Relaxed point defects in Mg2PdGa3 (Cm)

Each is one defect in a periodic cell, named by the atoms that it adds and removes. Nearby atoms may have rearranged, and its site needn't be the most stable one. Unless it was free, the lattice is the bulk crystal's, which may come from another functional.

One Pd vacancy (Ga24Mg16Pd7), relaxed in r2SCAN:
47
Lattice="-1.4094 0 -9.8441 -10.2464 0 -0.0034 -4.4185 8.3726 4.9203" pbc="T T T"
Ga -11.499 2.132 -7.881
Ga -10.379 4.296 -7.199
Ga -10.307 0.042 -7.084
Ga -5.229 2.047 -7.089
Mg -13.402 4.116 -7.053
Mg -8.17 2.331 -6.899
Mg -11.254 6.206 -5.225
Mg -5.847 0.192 -5.063
Ga -8.772 0.056 -5.039
Mg -11.031 1.938 -4.998
Mg -6.102 4.01 -4.983
Ga -9.171 4.267 -4.787
Ga -9.174 8.243 -4.788
Ga -3.64 2.334 -4.747
Pd -13.609 4.959 -4.385
Ga -13.48 7.696 -4.385
Pd -2.723 0.004 -4.076
Pd -7.904 2.203 -4.096
Pd -7.744 6.254 -4.117
Ga -11.331 4.186 -3.162
Ga -5.413 6.268 -3.179
Ga -11.142 8.352 -3.003
Ga -5.672 2.058 -2.883
Ga -9.696 6.217 -2.386
Ga -9.721 2.195 -2.272
Mg -7.639 0.091 -2.228
Ga -4.41 4.118 -2.173
Mg -2.364 1.815 -1.952
Mg -7.467 4.23 -2.008
Mg -7.488 8.328 -1.995
Mg -12.66 6.247 -1.833
Mg -10.407 4.048 -0.229
Mg -0.341 0.15 -0.086
Ga -3.016 4.098 -0.053
Mg -5.425 6.283 -0.146
Ga -8.18 2.027 0.023
Mg -5.23 2.184 -0.02
Ga -8.391 6.25 0.019
Pd -7.075 4.183 0.843
Pd -2.109 1.96 0.85
Pd -13.02 6.274 1.174
Ga -10.457 6.277 1.723
Ga -4.753 8.152 1.948
Ga -4.748 4.406 1.98
Ga -9.014 8.24 2.715
Mg -6.778 6.273 2.912
Ga -3.555 6.258 3.669
